Relaxed point defects in Zn4Be3Ge3O12S (P-43n)

Each is one defect in a periodic cell, named by the atoms that it adds and removes. Nearby atoms may have rearranged, and its site needn't be the most stable one. Unless it was free, the lattice is the bulk crystal's, which may come from another functional.

F in place of one O atom (Be12FGe12O47S4Zn16, charge -1), loosely relaxed in r2SCAN:
92
Lattice="8.2606 8.2606 0 8.2606 0 -8.2606 0 8.2606 -8.2606" pbc="T T T"
Zn 15.205 15.209 -15.2
Zn 9.531 9.668 -14.885
F 9.553 8.014 -13.706
Zn 13.722 11.084 -13.712
Zn 11.049 13.755 -13.733
O 7.024 7.117 -13.235
Ge 8.388 10.388 -12.626
Ge 8.274 6.172 -12.424
Be 10.476 7.896 -12.413
Be 6.245 8.296 -12.415
S 12.362 12.404 -12.389
O 7.166 9.37 -11.667
O 9.529 7.001 -11.495
O 11.17 9.054 -11.452
O 5.343 7.465 -11.305
O 7.404 5.184 -11.236
O 9.071 11.375 -11.231
Zn 10.956 11.022 -11.086
Zn 13.738 13.771 -11.09
Ge 12.371 8.293 -10.368
Be 8.235 12.419 -10.356
Be 8.25 4.139 -10.329
Ge 4.136 8.292 -10.318
Zn 6.925 9.655 -9.774
Zn 9.583 6.911 -9.551
Zn 15.159 9.61 -9.604
Zn 9.565 15.249 -9.584
O 7.173 3.293 -9.452
O 7.162 11.571 -9.455
O 9.317 4.971 -9.426
O 13.197 9.51 -9.389
O 9.299 13.298 -9.443
O 3.26 7.113 -9.339
O 11.53 7.127 -9.337
O 4.973 9.465 -9.296
O 5.162 5.32 -9.155
O 11.297 11.231 -9.146
S 8.244 0.077 -8.256
Ge 6.178 4.166 -8.284
Be 4.126 6.226 -8.288
Be 12.373 6.21 -8.285
S 8.248 8.324 -8.314
Be 12.375 10.367 -8.285
Ge 6.152 12.395 -8.271
Ge 10.31 12.425 -8.299
Ge 10.284 4.122 -8.221
Be 4.092 10.293 -8.183
O 5.177 2.992 -7.419
O 3.066 5.326 -7.428
O 11.299 5.332 -7.421
O 5.156 11.23 -7.385
O 5.012 7.136 -7.27
O 7.202 5.07 -7.168
O 13.246 7.089 -7.227
O 11.542 9.456 -7.218
O 9.322 11.552 -7.121
O 7.172 13.252 -7.107
O 9.262 3.328 -7.034
O 3.239 9.406 -7.048
Zn 9.6 9.614 -6.956
Zn 6.947 6.994 -6.949
Be 8.188 4.237 -6.178
Ge 12.407 8.277 -6.225
Be 8.251 12.396 -6.236
Ge 4.192 8.215 -6.137
Zn 5.486 2.809 -5.453
Zn 2.816 5.358 -5.484
O 9.105 5.312 -5.35
O 0.861 5.168 -5.345
O 7.412 11.33 -5.337
O 5.342 0.859 -5.245
O 7.295 3.355 -5.197
O 11.237 7.435 -5.203
O 5.351 9.147 -5.179
O 3.416 7.148 -4.954
O 7.075 7.236 -4.994
O 9.458 9.352 -5.008
Ge 8.28 10.353 -4.15
S 4.113 4.066 -4.073
Ge 8.254 6.246 -4.124
Be 6.221 8.295 -4.109
Be 10.344 8.289 -4.141
O 9.445 7.244 -3.279
O 7.116 9.359 -3.279
O 2.968 0.878 -3.076
O 0.855 3.085 -2.957
O 5.394 7.456 -2.979
O 7.401 5.294 -2.913
Zn 5.45 5.49 -2.822
Zn 2.782 2.8 -2.727
O 5.134 5.287 -0.876
O 2.997 2.891 -0.773

F in place of one O atom (Be12FGe12O47S4Zn16, atomic moments summing to 0.8 μB), loosely relaxed in r2SCAN:
92
Lattice="8.2606 8.2606 0 8.2606 0 -8.2606 0 8.2606 -8.2606" pbc="T T T"
Zn 9.615 9.598 -15.396
Zn 15.173 15.192 -15.174
Zn 13.727 11.055 -13.716
Zn 11.055 13.75 -13.723
F 9.498 8.746 -13.557
O 7.08 7.195 -13.239
Ge 8.259 6.175 -12.412
Be 10.427 8.069 -12.412
Be 6.22 8.295 -12.393
Ge 8.298 10.425 -12.399
S 12.378 12.399 -12.397
O 7.088 9.386 -11.563
O 9.478 7.117 -11.548
O 11.184 9.102 -11.419
O 5.337 7.43 -11.32
O 7.411 5.186 -11.224
Zn 11.015 11.06 -11.062
O 9.099 11.408 -11.118
Zn 13.732 13.743 -11.079
Ge 12.367 8.288 -10.365
Be 8.265 4.124 -10.333
Ge 4.148 8.27 -10.325
Be 8.224 12.454 -10.272
Zn 9.58 6.912 -9.594
Zn 6.927 9.634 -9.632
Zn 15.145 9.612 -9.638
Zn 9.609 15.213 -9.618
O 7.207 3.272 -9.445
O 9.323 4.972 -9.431
O 13.205 9.489 -9.383
O 7.155 11.573 -9.421
O 9.282 13.305 -9.376
O 3.286 7.088 -9.333
O 11.52 7.119 -9.347
O 4.983 9.456 -9.318
O 5.193 5.295 -9.144
O 11.313 11.238 -9.127
Ge 6.204 4.137 -8.278
Be 4.147 6.189 -8.28
Be 12.367 6.222 -8.281
S 8.263 8.286 -8.289
Be 12.381 10.356 -8.279
Ge 10.316 12.412 -8.267
Ge 10.308 4.134 -8.233
Be 4.125 10.305 -8.232
Ge 6.145 12.408 -8.25
O 5.204 2.96 -7.422
O 3.085 5.306 -7.415
O 11.301 5.336 -7.412
O 5.154 11.227 -7.388
O 5.028 7.079 -7.244
O 13.239 7.102 -7.226
O 3.287 9.385 -7.166
O 11.544 9.461 -7.209
O 7.236 5.005 -7.138
O 9.32 11.546 -7.094
O 7.158 13.252 -7.075
O 9.328 3.262 -7.036
Zn 6.963 6.936 -6.941
Zn 9.604 9.609 -6.947
Be 8.241 4.158 -6.18
Ge 4.184 8.209 -6.19
Ge 12.398 8.278 -6.214
Be 8.247 12.395 -6.219
Zn 5.452 2.796 -5.469
Zn 2.812 5.375 -5.478
O 7.335 3.209 -5.251
O 0.854 5.201 -5.349
O 9.115 5.226 -5.317
O 7.409 11.33 -5.323
O 5.323 0.858 -5.215
O 11.229 7.424 -5.206
O 5.334 9.117 -5.208
O 3.168 7.259 -5.102
O 7.084 7.2 -4.995
O 9.457 9.336 -5.002
Ge 8.278 10.335 -4.153
S 4.119 4.094 -4.095
Ge 8.259 6.209 -4.127
Be 6.212 8.27 -4.137
Be 10.34 8.271 -4.141
O 9.455 7.206 -3.293
O 7.101 9.336 -3.3
O 2.961 0.854 -3.063
O 0.86 3.072 -2.966
O 5.331 7.438 -3.046
O 7.397 5.261 -2.916
Zn 2.79 2.784 -2.756
Zn 5.451 5.491 -2.803
O 5.14 5.305 -0.865
O 3.007 2.901 -0.801
S 8.211 8.259 -0.064
